Relaxed surfaces of MnIr2 (Immm)

Miller indices refer to the conventional cell with roughly a = 2.7 Å, b = 8.1 Å, c = 3.8 Å. A slab's termination, or an adsorbate's site, needn't be the most stable one. Unless it was free, the lattice is the bulk crystal's, which may come from another functional.

A (101) slab (20 Ir and 10 Mn atoms), relaxed in r2SCAN:
30
Lattice="4.7028 0 0 0.107 8.0177 0 0 0 23.1492" pbc="T T F"
Mn 2.42 4.002 6.986
Mn 0.122 8.011 6.986
Ir 2.411 1.368 7.241
Ir 0.048 2.634 7.244
Ir 0.113 5.377 7.241
Ir 2.452 6.643 7.244
Ir 3.232 0.004 9.376
Ir 0.838 1.268 9.382
Mn 3.215 2.657 9.375
Ir 0.934 4.013 9.376
Ir 3.243 5.277 9.382
Mn 0.917 6.666 9.375
Mn 4.033 1.253 11.575
Ir 1.711 2.615 11.569
Ir 4.056 3.901 11.58
Mn 1.735 5.262 11.575
Ir 4.116 6.624 11.569
Ir 1.758 7.909 11.58
Ir 2.524 1.239 13.767
Ir 0.131 2.502 13.773
Mn 2.553 3.858 13.774
Ir 0.226 5.248 13.767
Ir 2.536 6.511 13.773
Mn 0.255 7.867 13.774
Ir 0.952 1.138 15.909
Ir 1.017 3.882 15.906
Ir 3.357 5.147 15.909
Ir 3.422 7.89 15.906
Mn 3.348 2.514 16.164
Mn 1.05 6.522 16.164

A (031) slab (20 Ir and 10 Mn atoms), relaxed in r2SCAN:
30
Lattice="5.4382 0 0 1.4076 6.9318 0 0 0 23.1754" pbc="T T F"
Mn 1.431 3.881 7.09
Mn 4.151 3.881 7.09
Ir 2.724 1.537 7.254
Ir 5.443 1.537 7.254
Ir 2.77 6.225 7.276
Ir 5.489 6.225 7.276
Ir 2.726 4.616 9.336
Ir 5.445 4.616 9.336
Ir 1.378 2.299 9.427
Ir 4.097 2.299 9.427
Mn 1.412 6.921 9.408
Mn 4.131 6.921 9.408
Ir 1.328 0.74 11.58
Ir 4.047 0.74 11.58
Mn 2.719 3.02 11.588
Mn 5.438 3.02 11.588
Ir 1.391 5.301 11.595
Ir 4.11 5.301 11.595
Ir 1.341 3.742 13.748
Ir 4.061 3.742 13.748
Ir 2.712 1.424 13.84
Ir 5.431 1.424 13.84
Mn 2.714 6.052 13.768
Mn 5.434 6.052 13.768
Ir 2.715 4.503 15.922
Ir 5.434 4.503 15.922
Ir 4.076 6.748 15.899
Ir 6.795 6.748 15.899
Mn 1.288 2.16 16.085
Mn 4.007 2.16 16.085

A (051) slab (56 Ir and 28 Mn atoms), relaxed in r2SCAN:
84
Lattice="5.4382 0 0 2.8153 20.3843 0 0 0 24.7884" pbc="T T F"
Mn 2.83 20.289 7.255
Mn 5.549 20.289 7.255
Ir 4.121 18.043 7.706
Ir 6.841 18.043 7.706
Ir 2.711 7.773 7.823
Ir 5.43 7.773 7.823
Ir 2.76 15.865 8.241
Ir 5.479 15.865 8.241
Ir 1.345 5.645 8.287
Ir 4.064 5.645 8.287
Mn 2.732 3.344 8.545
Mn 5.451 3.344 8.545
Mn 4.135 13.571 8.585
Mn 6.854 13.571 8.585
Ir 1.333 1.167 9.09
Ir 4.053 1.167 9.09
Ir 2.736 11.381 9.246
Ir 5.456 11.381 9.246
Ir 1.356 9.156 9.555
Ir 4.075 9.156 9.555
Ir 2.78 19.232 9.694
Ir 5.499 19.232 9.694
Mn 2.721 6.815 10.23
Mn 5.44 6.815 10.23
Mn 4.127 17.012 10.155
Mn 6.846 17.012 10.155
Ir 1.304 4.524 10.629
Ir 4.024 4.524 10.629
Ir 2.722 14.777 10.624
Ir 5.441 14.777 10.624
Ir 2.686 2.297 11.18
Ir 5.405 2.297 11.18
Ir 4.101 12.532 11.208
Ir 6.82 12.532 11.208
Mn 1.312 0.066 11.596
Mn 4.031 0.066 11.596
Mn 2.725 10.27 11.646
Mn 5.444 10.27 11.646
Ir 1.342 8.073 12.106
Ir 4.061 8.073 12.106
Ir 2.736 18.224 12.122
Ir 5.455 18.224 12.122
Ir 2.689 5.7 12.682
Ir 5.408 5.7 12.682
Ir 4.11 15.934 12.666
Ir 6.829 15.934 12.666
Mn 1.306 3.503 13.142
Mn 4.025 3.503 13.142
Mn 2.719 13.707 13.193
Mn 5.438 13.707 13.193
Ir 2.649 1.241 13.58
Ir 5.368 1.241 13.58
Ir 4.063 11.476 13.608
Ir 6.782 11.476 13.608
Ir 2.726 9.249 14.159
Ir 5.445 9.249 14.159
Ir 4.124 19.38 14.165
Ir 6.843 19.38 14.165
Mn 1.309 6.958 14.559
Mn 4.028 6.958 14.559
Mn 2.718 17.145 14.634
Mn 5.438 17.145 14.634
Ir 4.066 14.926 15.094
Ir 6.785 14.926 15.094
Ir 2.675 4.617 15.234
Ir 5.394 4.617 15.234
Ir 1.294 2.393 15.543
Ir 4.013 2.393 15.543
Ir 2.697 12.606 15.698
Ir 5.416 12.606 15.698
Mn 2.615 0.202 16.203
Mn 5.334 0.202 16.203
Mn 4.018 10.429 16.244
Mn 6.737 10.429 16.244
Ir 2.686 8.128 16.502
Ir 5.405 8.128 16.502
Ir 4.086 18.292 16.547
Ir 6.805 18.292 16.547
Ir 1.319 6 16.966
Ir 4.038 6 16.966
Ir 2.724 16.114 17.082
Ir 5.443 16.114 17.082
Mn 4.016 13.869 17.533
Mn 6.735 13.869 17.533

A (011) slab (12 Ir and 6 Mn atoms), relaxed in r2SCAN with the first 6 atoms held:
18
Lattice="4.7028 0 0 -1.6278 5.1889 0 0 0 23.3629" pbc="T T F"
Ir 2.395 0.74 10.557
Ir 1.581 3.335 10.557
Ir 0.01 1.388 11.658
Ir -0.804 3.983 11.658
Mn 2.405 2.129 12.806
Mn 1.591 4.723 12.806
Ir 3.977 1.203 7.39
Ir 3.163 3.798 7.39
Ir 1.59 1.895 8.157
Ir 0.776 4.489 8.157
Mn 0.047 0.007 9.479
Mn -0.767 2.601 9.479
Ir 0.869 0.258 13.971
Ir 0.055 2.853 13.971
Ir 3.261 0.944 15.031
Ir 2.447 3.538 15.031
Mn 0.982 1.675 16.131
Mn 0.168 4.269 16.131
